Relaxed surfaces of Zr2W3Si (P4332)

Miller indices refer to the conventional cell with roughly a = 7.5 Å. A slab's termination, or an adsorbate's site, needn't be the most stable one. Unless it was free, the lattice is the bulk crystal's, which may come from another functional.

A (110) slab (8 Si, 24 W and 16 Zr atoms), relaxed in r2SCAN with the first 24 atoms held:
48
Lattice="7.5197 0 0 0 10.6344 0 0 0 24.3055" pbc="T T F"
W 4.7 0 10.159
W 0.94 2.658 10.159
W 4.7 5.317 10.158
W 0.94 7.976 10.158
Zr 0.001 -0.001 11.488
W 2.82 1.329 11.488
Zr 5.639 2.659 11.488
W 2.82 3.988 11.488
Zr -0.001 5.317 11.487
Si 2.82 6.647 11.488
Zr 5.64 7.976 11.487
W 2.82 9.305 11.488
Si 4.7 0 12.817
Si 0.94 2.659 12.817
W 4.7 5.318 12.817
W 0.94 7.976 12.817
Zr 1.879 -0.001 14.147
W 6.58 1.329 14.146
Zr 3.76 2.659 14.147
W 6.58 3.988 14.146
Zr 1.88 5.317 14.147
Si 6.58 6.647 14.147
Zr 3.759 7.976 14.147
W 6.58 9.305 14.146
W 1.074 2.726 7.729
Si 4.547 5.314 7.665
Si 1.093 7.979 7.665
W 4.565 10.567 7.729
W 6.58 6.647 8.68
Zr 1.839 0.005 8.818
Zr 3.8 2.653 8.818
W 6.548 4.011 8.792
Zr 1.836 5.329 8.759
Zr 3.803 7.964 8.759
W 6.612 9.282 8.792
Si 6.58 1.329 8.941
W 0.918 2.685 15.51
W 4.666 5.347 15.516
W 0.973 7.946 15.516
W 4.721 10.608 15.51
Zr 0.093 0.03 16.636
Si 2.82 1.329 16.576
Zr 5.547 2.629 16.636
W 2.731 4 16.724
Zr 0.03 5.309 16.664
Zr 5.61 7.984 16.664
W 2.909 9.293 16.724
W 2.82 6.647 16.755

A (110) slab (8 Si, 24 W and 16 Zr atoms), relaxed in r2SCAN:
48
Lattice="7.5197 0 0 0 10.6344 0 0 0 25.6344" pbc="T T F"
Si 4.561 10.614 7.693
W 1.07 8.03 7.776
W 6.537 1.325 8.787
W 6.565 9.324 8.818
Zr 3.807 2.574 8.895
W 6.533 4.003 8.918
Zr 1.77 5.404 8.939
Zr 3.814 8.015 8.893
Zr 1.899 10.609 8.873
Si 6.608 6.659 9.023
W 0.909 2.653 10.054
W 4.684 5.283 10.083
W 4.742 0.036 10.222
W 0.947 8.011 10.203
W 2.802 3.979 11.413
Zr 0.001 0.029 11.493
Si 2.842 1.337 11.472
Zr 5.636 2.662 11.478
Zr 7.488 5.317 11.492
W 2.847 6.65 11.498
Zr 5.653 7.992 11.497
W 2.848 9.321 11.561
W 0.942 2.662 12.756
Si 4.731 5.29 12.756
Si 0.971 8.003 12.878
W 4.702 10.631 12.879
Zr 3.761 2.63 14.141
W 6.608 3.972 14.074
Zr 1.893 5.301 14.138
W 6.606 6.643 14.137
Zr 3.728 7.977 14.143
Si 6.602 1.322 14.162
W 6.561 9.314 14.221
Zr 1.876 10.631 14.157
W 0.983 2.623 15.412
W 4.707 5.282 15.432
W 4.669 0.005 15.581
W 0.924 8.01 15.551
Si 2.848 6.634 16.612
Zr 0.047 0.085 16.74
Zr 0.054 5.278 16.742
Zr 5.53 7.889 16.696
W 2.773 9.29 16.716
W 2.778 1.334 16.847
Zr 5.659 2.684 16.761
W 2.805 3.969 16.817
Si 0.801 2.679 17.942
W 4.83 5.263 17.858

A (100) slab (8 Si, 24 W and 16 Zr atoms), relaxed in r2SCAN:
48
Lattice="7.5197 0 0 0 7.5197 0 0 0 30.0383" pbc="T T F"
Zr 7.472 3.695 7.746
W 0.816 0.98 8.511
W 2.654 2.916 8.511
W 6.658 6.539 8.539
Si 4.651 4.514 8.618
Zr 5.599 1.858 9.425
Zr 1.93 5.667 9.354
W 0.931 2.794 10.336
W 4.699 6.605 10.276
Si 2.803 0.979 10.363
W 6.57 4.741 10.353
Zr 0.02 7.518 11.246
Zr 3.75 3.759 11.27
W 4.721 0.941 12.185
Si 6.582 2.844 12.211
W 0.973 4.704 12.215
W 2.849 6.576 12.178
Zr 1.907 1.868 13.136
Zr 5.678 5.643 13.137
W 6.614 0.943 14.081
W 4.732 2.819 14.084
W 2.852 4.696 14.087
Si 0.985 6.593 14.072
Zr 0.032 3.763 15.022
Zr 3.792 7.517 15.017
W 0.972 0.94 15.954
W 2.855 2.816 15.957
Si 4.745 4.686 15.966
W 6.612 6.583 15.951
Zr 5.666 1.892 16.903
Zr 1.918 5.637 16.901
Si 2.822 0.916 17.827
W 4.733 6.576 17.823
W 0.961 2.819 17.853
W 6.609 4.704 17.86
Zr 7.51 0.001 18.769
Zr 3.78 3.762 18.792
W 4.691 0.966 19.702
Si 6.562 2.781 19.676
W 2.81 6.539 19.685
W 0.939 4.674 19.762
Zr 1.839 1.902 20.613
Zr 5.69 5.613 20.685
Si 0.891 6.765 21.42
W 6.414 0.844 21.527
W 4.576 2.78 21.527
W 2.899 4.74 21.499
Zr 3.712 0.065 22.292

A (111) slab (12 Si, 36 W and 24 Zr atoms), relaxed in r2SCAN with the first 32 atoms held:
72
Lattice="10.6344 0 0 5.3172 9.2097 0 0 0 28.0245" pbc="T T F"
Zr 2.659 1.536 11.841
Zr 7.975 1.535 11.841
Zr 5.318 6.139 11.841
Zr 10.634 6.14 11.843
Si 0 0 12.384
W 5.317 0 12.384
W 2.659 4.605 12.384
W 7.976 4.605 12.384
Zr 5.317 3.07 12.926
Zr 10.635 3.07 12.927
Zr 7.976 7.674 12.927
Zr 13.292 7.675 12.927
W 1.329 0.767 14.555
Si 3.988 0.767 14.555
W 6.646 0.768 14.555
W 9.305 0.768 14.555
W 2.659 3.07 14.555
Si 7.976 3.07 14.555
Si 3.988 5.372 14.555
W 6.646 5.372 14.555
W 9.305 5.372 14.555
W 11.964 5.372 14.555
W 5.317 7.675 14.555
W 10.634 7.675 14.555
Zr 5.317 3.07 16.184
Zr 10.635 3.069 16.183
Zr 7.975 7.674 16.183
Zr 13.293 7.676 16.183
W 2.659 1.535 16.726
W 7.976 1.535 16.726
W 5.317 6.14 16.726
Si 10.634 6.14 16.726
Zr 5.298 9.171 7.626
Zr 8.033 4.55 7.747
W 10.557 2.953 8.133
Si 5.462 3.148 8.107
W 7.832 7.614 8.17
W 13.455 7.826 8.174
Zr 2.646 1.513 8.606
Zr 7.931 1.547 8.632
Zr 5.27 6.094 8.641
Zr 10.62 6.086 8.728
W 5.268 1.509 10.149
W 10.628 1.582 10.238
W 3.977 3.833 10.18
W 11.956 3.879 10.157
W 7.994 6.127 10.184
W 6.642 8.446 10.228
W 11.932 8.418 10.164
W 6.645 3.805 10.273
Si 9.301 3.84 10.259
Si 13.325 6.169 10.306
Si 9.249 8.436 10.326
W 14.607 8.442 10.256
Zr 13.272 4.619 17.216
Zr 10.634 9.177 17.213
Zr 7.994 4.639 17.44
Zr 5.323 9.206 17.397
Si 8.09 9.14 18.726
Si 9.364 2.309 18.762
W 6.653 6.899 18.777
Si 14.513 6.864 18.751
W 6.617 2.245 18.886
W 3.998 2.348 18.879
W 11.978 2.359 18.861
W 5.28 4.59 18.876
W 10.702 4.557 18.886
W 9.319 6.909 18.869
W 11.942 6.957 18.858
W 13.255 9.195 18.857
Zr 10.565 9.162 20.249
Zr 13.263 4.729 20.25

A (211) slab (16 Si, 48 W and 32 Zr atoms), relaxed in r2SCAN with the first 32 atoms held:
96
Lattice="10.6344 0 0 0 13.0245 0 0 0 27.2807" pbc="T T F"
Zr 2.659 -0.001 12.106
Zr 7.975 0 12.106
Si 0 1.628 12.106
W 5.317 1.628 12.106
Zr 2.659 3.257 12.106
Zr 7.975 3.256 12.105
Si 2.659 8.14 12.106
W 7.976 8.14 12.106
W 1.329 10.311 12.873
W 3.988 10.311 12.873
W 6.647 10.311 12.873
Si 9.305 10.311 12.873
Zr 0.001 4.342 13.641
Zr 5.317 4.342 13.64
W 2.659 5.97 13.641
W 7.976 5.969 13.641
Zr 0 7.597 13.642
Zr 5.318 7.597 13.64
W 0 12.482 13.64
W 5.317 12.482 13.641
W 1.329 1.628 14.408
Si 3.988 1.628 14.408
W 6.646 1.628 14.408
W 9.305 1.628 14.408
W 2.659 3.799 15.176
Si 7.976 3.799 15.176
Zr 2.658 8.683 15.176
Zr 7.976 8.682 15.176
W 0 10.311 15.176
Si 5.317 10.311 15.176
Zr 2.658 11.939 15.175
Zr 7.976 11.94 15.176
Zr 10.624 0.096 7.616
W 2.593 1.672 7.608
Zr 10.617 3.286 7.642
Zr 5.253 0.02 7.694
W 7.99 1.746 7.66
Zr 5.226 3.119 7.685
W 10.571 8.158 7.668
W 1.324 10.26 8.3
W 9.35 10.306 8.314
W 6.654 10.294 8.432
Si 4.12 10.384 8.443
Si 5.317 5.901 9.017
W 0.031 6.068 9.011
W 2.669 12.491 8.964
Zr 2.692 4.283 9.1
Zr 7.947 4.322 9.067
Zr 2.637 7.634 9.088
Zr 8.051 7.63 9.07
Si 7.976 12.492 9.149
W 1.36 1.641 9.835
Si 3.994 1.61 9.833
W 6.624 1.613 9.778
W 9.301 1.635 9.833
W 2.631 10.299 10.546
W 5.298 3.798 10.584
W 10.627 3.832 10.554
Zr 0.023 8.676 10.618
Zr 5.325 8.705 10.554
W 7.996 10.307 10.558
Zr 0.007 11.933 10.576
Zr 5.33 11.948 10.582
W 1.335 5.991 11.305
W 3.984 6.017 11.295
W 6.654 5.977 11.297
Si 9.312 5.991 11.338
Si 3.987 5.977 15.939
W 1.354 5.973 15.979
W 6.644 5.965 15.98
W 9.294 5.97 15.97
Zr 5.336 3.26 16.634
W 2.671 1.641 16.719
W 7.927 1.625 16.711
Zr 0.014 3.236 16.722
W 0.008 8.143 16.773
W 5.305 8.135 16.761
Zr -0.001 12.959 16.83
Zr 5.32 12.956 16.818
Si 9.184 10.303 17.307
W 1.361 10.287 17.439
W 6.631 10.287 17.423
W 3.915 10.3 17.467
Zr 7.99 7.649 18.143
Si 2.592 12.487 18.085
W 7.946 12.516 18.119
Zr 2.74 4.314 18.162
Zr 7.965 4.317 18.174
Si 0.021 5.895 18.182
W 5.356 5.856 18.226
Zr 2.679 7.576 18.156
W 1.305 1.681 18.801
Si 9.361 1.664 18.836
W 4.001 1.649 18.93
W 6.659 1.748 18.943
W 5.269 3.777 19.581

A (311) slab (20 Si, 60 W and 40 Zr atoms), relaxed in r2SCAN with the first 36 atoms held:
120
Lattice="10.6344 0 0 5.3172 17.6352 0 0 0 26.3369" pbc="T T F"
Zr 2.658 5.611 11.184
Zr 7.976 5.612 11.185
Zr 5.318 14.429 11.184
Zr 10.634 14.428 11.185
W 5.317 1.603 12.035
W 10.634 1.603 12.035
Si 7.976 10.421 12.035
W 13.293 10.421 12.035
Zr 5.318 6.413 12.886
Zr 10.634 6.413 12.884
Zr 7.976 15.23 12.885
Zr 13.292 15.231 12.886
W 1.329 3.607 13.169
W 3.988 3.607 13.168
W 6.647 3.607 13.168
Si 9.305 3.607 13.168
W 2.659 8.016 13.168
W 7.976 8.016 13.169
Si 3.988 12.425 13.168
W 6.646 12.425 13.168
W 9.305 12.425 13.169
W 11.964 12.425 13.169
Si 5.317 16.834 13.168
W 10.634 16.834 13.168
Zr 2.659 0.802 13.452
Zr 7.975 0.801 13.451
Zr 5.317 9.619 13.453
Zr 10.635 9.619 13.451
Si 2.659 5.611 14.302
W 7.976 5.611 14.302
W 5.317 14.429 14.302
W 10.634 14.429 14.302
Zr 5.317 1.604 15.152
Zr 10.635 1.603 15.153
Zr 7.975 10.421 15.153
Zr 13.293 10.42 15.152
W 7.78 2.354 7.721
W 5.224 11.22 7.672
Zr 2.672 7.21 8.444
Zr 5.355 16.093 8.426
Zr 7.988 7.143 8.455
Zr 10.575 16.001 8.504
W 2.522 0.041 8.716
W 7.947 0.094 8.681
W 6.619 4.334 8.694
W 1.388 4.432 8.736
W 3.929 4.462 8.657
W 5.345 8.943 8.675
Si 10.632 8.864 8.699
W 4.044 13.235 8.68
W 6.645 13.158 8.666
Si 9.178 4.353 8.813
W 11.978 13.237 8.786
Si 9.438 13.265 8.814
Zr 5.305 1.647 8.981
Zr 10.517 1.655 8.967
Zr 7.95 10.42 9
Zr 13.37 10.43 8.982
W 5.273 6.418 9.709
W 10.66 6.398 9.684
W 7.985 15.257 9.68
Si 13.274 15.227 9.902
Zr 2.69 2.424 10.603
Zr 10.649 11.23 10.598
Zr 7.943 2.44 10.665
Zr 5.338 11.21 10.672
Si 5.291 4.021 10.891
W 10.662 4.006 10.897
Si 3.982 8.413 10.902
W 6.636 8.422 10.857
W 9.285 8.417 10.869
W 11.983 8.416 10.858
W 7.948 12.812 10.868
W 13.294 12.827 10.889
W 6.668 17.25 10.887
Si 9.311 17.207 10.897
W 11.931 17.257 10.854
W 14.604 17.256 10.904
Si 9.309 7.622 15.439
W 6.673 16.419 15.434
Si 9.293 16.423 15.435
W 2.627 3.223 15.458
W 7.991 3.202 15.451
W 3.978 7.595 15.461
W 6.678 7.598 15.471
W 11.964 7.608 15.479
W 5.337 12.016 15.452
Si 10.602 12.032 15.453
W 11.922 16.433 15.517
W 14.615 16.415 15.466
Zr 7.997 13.594 15.649
Zr 5.325 4.796 15.73
Zr 10.659 4.825 15.662
Zr 13.228 13.597 15.793
Si 7.971 0.803 16.481
W 2.656 0.802 16.634
W 5.343 9.58 16.62
W 10.63 9.611 16.616
Zr 2.641 5.604 17.339
Zr 10.493 14.396 17.343
Zr 8.061 5.598 17.357
Zr 5.35 14.339 17.4
Si 4.114 2.78 17.522
W 6.654 2.844 17.542
W 13.265 15.919 17.544
Si 5.333 7.139 17.633
Si 3.891 11.525 17.552
W 6.695 11.592 17.646
W 11.958 11.625 17.602
W 9.349 2.826 17.651
W 1.327 2.873 17.68
W 10.675 7.09 17.666
W 9.29 11.637 17.693
W 7.899 16.028 17.661
Zr 5.211 0.022 17.811
Zr 8.002 8.789 17.897
Zr 2.713 8.877 17.892
Zr 5.312 17.609 17.874
Si 7.918 13.668 18.475
W 10.57 4.822 18.669

A (210) slab (16 Si, 48 W and 32 Zr atoms), relaxed in r2SCAN:
96
Lattice="7.5197 0 0 0 16.8145 0 0 0 28.4502" pbc="T T F"
Zr 3.643 11.748 7.698
Si 1.105 0.298 8.088
W 4.734 8.961 8.117
W 6.535 12.956 8.091
Si 2.957 4.634 8.255
Zr 5.499 5.978 8.494
Zr 1.807 14.304 8.469
W 6.618 15.535 8.739
W 2.879 7.139 8.751
W 0.9 11.431 8.81
W 4.654 2.902 8.89
Zr 3.78 0.002 9.211
Zr 7.474 8.407 9.225
W 6.654 1.22 9.546
W 4.692 13.887 9.542
W 0.964 5.523 9.551
W 2.786 9.655 9.59
Zr 1.882 2.54 9.899
Zr 5.644 10.904 10.046
W 2.77 12.192 10.444
Si 6.538 3.805 10.492
Si 4.687 7.97 10.463
W 0.899 16.333 10.494
Zr 3.789 5.068 10.917
Zr 7.492 13.432 10.898
W 4.714 2.089 11.243
W 6.607 6.32 11.244
Si 0.92 10.501 11.293
Si 2.816 14.701 11.293
Zr 1.905 7.576 11.637
Zr 5.643 15.946 11.698
W 2.823 0.407 12.143
W 0.971 4.628 12.072
W 6.587 8.832 12.129
W 4.688 13.034 12.129
Zr 0.014 1.677 12.504
Zr 3.742 10.076 12.552
W 2.826 2.924 12.956
W 4.71 7.157 12.956
W 6.562 11.36 12.967
W 0.956 15.558 13.011
Zr 5.679 4.187 13.372
Zr 1.873 12.616 13.388
Si 4.69 1.246 13.834
W 2.829 5.456 13.783
W 0.928 9.667 13.804
Si 6.575 13.874 13.818
Zr 0.027 6.718 14.207
Zr 3.787 15.141 14.243
Si 0.93 3.798 14.616
Si 2.815 7.984 14.632
W 4.687 12.192 14.647
W 6.589 16.403 14.668
Zr 1.919 0.857 15.078
Zr 5.633 9.243 15.062
W 4.716 6.301 15.439
W 6.586 2.121 15.495
W 2.803 10.499 15.483
W 0.951 14.702 15.494
Zr 3.774 3.367 15.946
Zr 7.502 11.783 15.898
W 6.582 4.638 16.307
W 0.928 8.825 16.321
W 2.828 13.027 16.321
W 4.731 0.417 16.379
Zr 1.883 5.913 16.752
Zr 5.665 14.283 16.813
W 0.955 2.955 17.207
Si 6.576 7.158 17.158
Si 4.68 11.358 17.157
W 2.847 15.539 17.206
Zr 0.029 16.79 17.533
Zr 3.733 8.427 17.552
Si 2.778 1.239 17.958
W 4.659 5.526 17.956
W 6.53 9.666 18.007
Si 0.928 13.889 17.988
Zr 1.884 10.954 18.405
Zr 5.642 2.505 18.551
W 2.895 3.825 18.904
W 0.932 7.972 18.909
W 6.546 12.204 18.86
W 4.724 16.336 18.899
Zr 0.02 5.042 19.239
Zr 3.714 13.452 19.225
W 0.894 2.143 19.56
W 4.66 10.428 19.64
W 2.859 6.323 19.711
W 6.639 14.72 19.699
Zr 5.567 7.555 19.981
Zr 1.74 15.88 19.956
Si 6.717 0.41 20.195
W 0.975 12.898 20.333
Si 4.865 4.746 20.362
W 2.776 8.903 20.359
Zr 7.403 10.111 20.752

A (310) slab (20 Si, 60 W and 40 Zr atoms), relaxed in r2SCAN:
120
Lattice="7.5197 0 0 0 23.7793 0 0 0 26.8901" pbc="T T F"
W 6.708 19.024 7.657
W 6.585 7.042 7.763
W 0.841 5.389 8.218
W 0.87 17.292 8.189
Zr 1.867 20.185 8.241
Zr 0.007 2.3 8.334
Zr 1.744 8.299 8.264
W 0.984 11.37 8.325
Zr 0.017 14.411 8.284
Si 1.127 23.155 8.264
W 6.684 21.339 8.678
W 2.713 15.409 8.76
Si 2.84 3.455 8.93
Si 6.623 9.436 8.855
W 4.698 1.781 9.287
Zr 5.559 4.741 9.32
W 4.71 7.751 9.272
Zr 3.766 10.722 9.312
Si 4.68 13.831 9.324
Zr 5.68 16.707 9.337
W 4.748 19.612 9.314
Zr 3.78 22.533 9.344
W 6.562 11.942 9.771
W 6.605 23.774 9.782
W 2.81 5.96 9.856
W 2.786 17.83 9.864
W 0.874 4.176 10.435
Zr 1.866 13.158 10.428
Zr 1.892 1.166 10.505
Zr 7.478 7.123 10.528
W 0.956 10.134 10.488
Si 0.909 16.06 10.498
Zr 0.044 18.999 10.532
W 0.952 21.958 10.506
Si 6.56 2.372 11.05
W 2.848 8.322 11.057
W 6.555 14.297 11.057
Si 2.811 20.204 11.073
W 4.727 0.588 11.616
Zr 3.773 3.563 11.647
Zr 5.651 9.518 11.64
W 4.675 12.485 11.595
Zr 3.703 15.477 11.616
W 4.693 18.44 11.65
Si 4.697 6.529 11.665
Zr 5.66 21.386 11.652
W 6.563 4.753 12.285
W 2.828 10.706 12.26
W 6.57 16.66 12.281
W 2.836 22.576 12.274
Zr -0.001 0.005 12.839
W 0.928 2.962 12.831
Zr 7.513 11.911 12.82
Zr 1.899 5.947 12.854
Si 0.978 8.91 12.876
W 0.904 14.863 12.868
Zr 1.847 17.842 12.886
W 0.961 20.796 12.912
W 2.823 1.18 13.43
Si 2.822 13.089 13.409
W 6.583 7.143 13.46
Si 6.582 19.014 13.481
Zr 5.659 2.376 14.036
W 4.721 11.306 13.978
Zr 5.607 14.26 14.004
W 4.664 17.239 14.023
Si 4.738 23.192 14.014
W 4.688 5.361 14.06
Zr 3.759 8.318 14.051
Zr 3.753 20.191 14.07
W 2.803 3.569 14.605
W 6.596 9.526 14.616
W 2.81 15.442 14.609
W 6.588 21.396 14.63
Si 0.938 1.794 15.225
Zr 0.013 4.759 15.243
Zr 1.9 10.716 15.238
W 0.933 13.663 15.24
W 0.968 7.734 15.274
Zr 7.463 16.625 15.275
W 0.915 19.617 15.295
Zr 1.891 22.585 15.25
W 6.608 0 15.834
Si 2.8 5.951 15.841
Si 6.571 11.898 15.817
W 2.795 17.805 15.833
Zr 3.719 1.2 16.362
Zr 5.651 7.157 16.385
W 4.711 10.144 16.384
Zr 3.804 13.103 16.358
Si 4.669 16.042 16.392
W 4.716 21.968 16.402
W 4.633 4.147 16.455
Zr 5.625 18.944 16.462
W 6.57 2.363 17.034
W 6.546 14.272 17.026
W 2.845 8.328 17.108
W 2.802 20.16 17.119
Zr 0.02 9.569 17.546
W 0.95 0.572 17.618
Zr 1.8 3.582 17.57
W 0.939 6.542 17.603
W 0.988 12.491 17.576
Zr 1.92 15.395 17.553
Si 0.92 18.271 17.566
Zr 0.006 21.38 17.578
Si 6.6 4.868 17.96
Si 2.863 22.666 18.035
W 6.473 16.693 18.13
W 2.924 10.763 18.212
Zr 5.504 0.023 18.627
Zr 3.767 6.022 18.556
Si 4.887 8.948 18.626
Zr 5.627 11.917 18.649
Zr 3.777 17.691 18.606
W 4.744 20.732 18.566
W 4.6 2.934 18.672
W 4.63 14.81 18.701
W 2.825 1.281 19.128
W 2.948 13.078 19.233

A (221) slab (20 Si, 60 W and 40 Zr atoms), relaxed in r2SCAN with the first 46 atoms held:
120
Lattice="10.6344 0 0 5.3172 15.9517 0 0 0 27.2196" pbc="T T F"
Si 5.317 0.443 11.573
W 10.634 0.443 11.573
W 5.317 8.419 11.573
W 10.634 8.419 11.573
Zr 5.317 13.293 11.887
Zr 10.635 13.293 11.886
W 3.988 6.203 12.2
W 6.647 6.204 12.2
Si 9.305 6.203 12.2
W 11.964 6.203 12.2
Zr 7.975 15.066 12.513
Zr 13.293 15.065 12.513
Si 2.659 3.988 12.826
W 7.976 3.988 12.826
W 7.976 11.964 12.826
W 13.293 11.963 12.826
Zr 7.976 8.863 13.139
Zr 13.292 8.862 13.139
W 1.329 1.773 13.453
W 3.988 1.773 13.453
W 6.647 1.772 13.453
Si 9.305 1.772 13.453
Zr 5.318 10.635 13.766
Zr 10.634 10.634 13.765
Si 5.317 7.533 14.08
W 10.634 7.533 14.08
W 5.317 15.509 14.08
W 10.634 15.508 14.079
Zr 5.318 4.431 14.393
Zr 10.634 4.431 14.394
W 6.647 13.293 14.706
Si 9.305 13.293 14.706
W 11.964 13.293 14.706
W 14.622 13.293 14.706
Zr 2.658 6.204 15.02
Zr 7.976 6.203 15.02
W 2.659 3.102 15.333
W 7.976 3.101 15.333
W 7.976 11.078 15.333
Si 13.293 11.078 15.333
Zr 2.659 0.001 15.646
Zr 7.975 0 15.646
W 3.988 8.862 15.959
W 6.647 8.862 15.959
Si 9.305 8.862 15.959
W 11.964 8.862 15.959
Zr 7.941 0.869 7.684
Zr 2.74 0.975 7.701
W 8.06 13.667 7.95
Si 7.958 5.788 8.027
W 13.286 13.622 7.994
W 2.67 5.816 8.106
Zr 13.358 10.66 8.342
Zr 7.954 10.767 8.315
W 9.29 3.515 8.417
W 1.335 3.53 8.475
W 6.669 3.52 8.479
Si 4.013 3.493 8.614
Zr 10.633 12.409 8.811
Zr 5.345 12.483 8.886
W 5.355 1.351 9.047
W 10.657 1.355 9.039
W 5.364 9.331 9.12
Si 10.588 9.313 9.099
Zr 5.328 6.12 9.34
Zr 10.632 6.175 9.293
W 6.653 15.052 9.621
W 11.957 15.041 9.667
W 9.289 15.066 9.691
Si 14.587 15.107 9.779
Zr 2.668 7.993 10.036
Zr 7.948 7.997 9.989
W 8.016 4.813 10.349
W 2.638 4.851 10.329
W 13.342 12.842 10.308
Si 7.972 12.863 10.366
Zr 7.969 1.751 10.64
Zr 2.669 1.778 10.658
W 11.984 10.617 10.945
W 6.622 10.656 10.909
Si 3.993 10.636 10.987
W 9.301 10.656 10.958
Zr 5.355 3.521 11.247
Zr 10.613 3.529 11.256
Zr 5.335 1.761 16.222
Zr 10.636 1.749 16.281
W 5.319 6.64 16.593
W 10.604 6.647 16.56
Si 5.355 14.639 16.606
W 10.65 14.609 16.604
Zr 10.614 11.521 16.879
Zr 5.332 11.595 16.882
Si 4.011 4.396 17.131
W 6.642 4.382 17.29
W 9.312 4.412 17.267
W 11.958 4.441 17.257
Zr 13.288 13.348 17.624
Zr 7.97 13.367 17.612
Si 7.998 2.124 17.739
W 2.607 2.199 17.845
W 8.009 10.21 17.897
W 13.257 10.157 17.873
Zr 2.676 7.002 18.1
Zr 7.984 7.037 18.158
Si 4.011 0.091 18.339
W 9.381 0.058 18.413
W 11.994 15.912 18.396
W 1.349 0.053 18.484
Zr 5.293 8.941 18.69
Zr 10.659 8.881 18.681
W 5.364 5.853 18.912
Si 10.641 5.919 18.998
W 5.28 13.767 19.024
Zr 5.307 2.547 19.094
W 10.614 13.696 19.055
Zr 10.614 2.677 19.254
Si 4.061 11.535 19.45
W 11.98 11.532 19.544
W 6.664 11.677 19.504
W 9.373 11.527 19.588

A (331) slab (24 Si, 72 W and 48 Zr atoms), relaxed in r2SCAN with the first 56 atoms held:
144
Lattice="10.6344 0 0 5.3172 23.1772 0 0 0 26.4295" pbc="T T F"
Zr 2.658 10.368 11.597
Zr 7.976 10.369 11.597
Zr 5.317 21.958 11.598
Zr 10.635 21.957 11.597
Si 2.659 5.489 11.813
W 7.976 5.489 11.813
W 5.317 17.078 11.813
W 10.634 17.078 11.813
Zr 2.658 0.61 12.029
Zr 7.976 0.609 12.029
Zr 5.318 12.199 12.029
Zr 10.634 12.198 12.028
W 1.329 3.355 12.676
W 3.988 3.355 12.675
W 6.647 3.354 12.676
Si 9.305 3.355 12.676
Si 5.317 9.149 12.676
W 10.634 9.149 12.676
W 3.988 14.943 12.676
W 6.647 14.943 12.676
Si 9.305 14.943 12.676
W 11.964 14.943 12.676
W 7.976 20.738 12.676
W 13.293 20.737 12.676
Zr 5.318 6.099 13.323
Zr 10.634 6.1 13.323
Zr 7.976 17.689 13.322
Zr 13.292 17.687 13.323
W 5.317 1.22 13.538
W 10.634 1.22 13.538
W 7.976 12.808 13.538
Si 13.293 12.808 13.538
Zr 2.658 7.93 13.754
Zr 7.976 7.928 13.755
Zr 5.318 19.518 13.754
Zr 10.634 19.517 13.753
W 2.659 4.88 14.401
W 7.976 4.879 14.401
W 3.988 10.674 14.401
W 6.647 10.674 14.401
Si 9.305 10.674 14.401
W 11.964 10.674 14.401
Si 5.317 16.468 14.401
W 10.634 16.468 14.401
W 6.647 22.263 14.401
Si 9.305 22.262 14.401
W 11.964 22.262 14.401
W 14.622 22.262 14.401
Zr 2.659 1.83 15.047
Zr 7.975 1.829 15.048
Zr 5.318 13.418 15.048
Zr 10.634 13.419 15.049
W 5.317 8.539 15.263
W 10.634 8.539 15.264
W 7.976 20.128 15.263
Si 13.293 20.128 15.263
W 9.397 4.56 7.603
W 6.654 4.443 7.739
W 1.348 4.638 7.681
Si 10.679 10.16 7.652
Si 4.051 4.577 7.783
Zr 5.31 7.144 8.306
Zr 10.669 7.322 8.269
W 10.612 2.492 8.421
W 5.306 2.421 8.474
W 13.232 14.126 8.624
Zr 2.642 9.218 8.691
Zr 8.056 9.16 8.68
W 8.044 6.049 9.173
W 2.638 6.135 9.204
W 9.322 11.857 9.173
W 11.958 11.879 9.177
W 4.011 0.289 9.318
W 6.67 0.326 9.302
W 1.344 0.362 9.324
W 6.667 11.828 9.318
Si 10.615 17.484 9.332
Si 9.273 0.321 9.408
Si 3.987 11.861 9.402
W 5.368 17.508 9.426
Zr 2.668 2.984 9.795
Zr 7.974 2.972 9.816
Zr 10.66 14.618 9.847
Zr 5.28 14.602 9.884
W 5.363 9.749 10.029
W 10.608 9.79 10.157
W 13.231 21.406 10.226
Si 7.965 21.479 10.244
Zr 10.632 4.886 10.331
Zr 7.977 16.545 10.273
Zr 13.295 16.518 10.302
Zr 5.335 4.786 10.352
W 9.303 19.234 10.826
W 10.683 1.848 10.939
W 4.012 7.62 10.941
W 6.665 7.615 10.917
Si 9.323 7.61 10.945
W 7.976 13.423 10.865
W 13.275 13.416 10.948
W 11.925 19.142 10.895
W 6.673 19.242 10.922
Si 5.327 1.784 10.963
W 11.975 7.645 10.982
Si 14.613 19.181 11.083
Zr 13.292 15.214 15.437
Zr 5.317 3.715 15.53
Zr 10.621 3.705 15.538
Zr 7.989 15.251 15.479
Si 3.98 6.439 16.011
W 5.394 0.577 16.081
Si 10.613 0.613 16.096
W 11.942 6.401 16.095
W 8.01 12.245 16.084
W 6.671 17.983 16.089
Si 9.312 17.984 16.089
W 11.949 18.012 16.132
W 14.626 17.993 16.065
W 6.653 6.386 16.162
W 9.287 6.391 16.157
W 13.244 12.171 16.168
Zr 10.622 20.69 16.603
W 2.629 4.182 16.728
Zr 2.711 9.099 16.653
Zr 7.934 9.176 16.731
Zr 5.29 20.748 16.684
Si 7.963 4.195 16.81
W 10.631 15.824 17.015
W 5.343 15.88 17.023
Zr 8.039 22.518 17.015
Zr 13.265 22.453 17.041
Zr 10.545 11.021 17.111
Zr 5.342 11.068 17.183
Si 4.014 13.788 17.617
W 5.365 8.105 17.654
W 11.95 13.69 17.732
W 6.684 13.732 17.837
W 7.972 19.543 17.76
W 13.295 19.454 17.78
W 9.29 13.687 17.863
Zr 13.342 16.45 18.297
Zr 8.016 16.533 18.329
Si 7.932 11.503 18.511
Zr 5.321 18.347 18.68
Zr 10.606 18.367 18.669
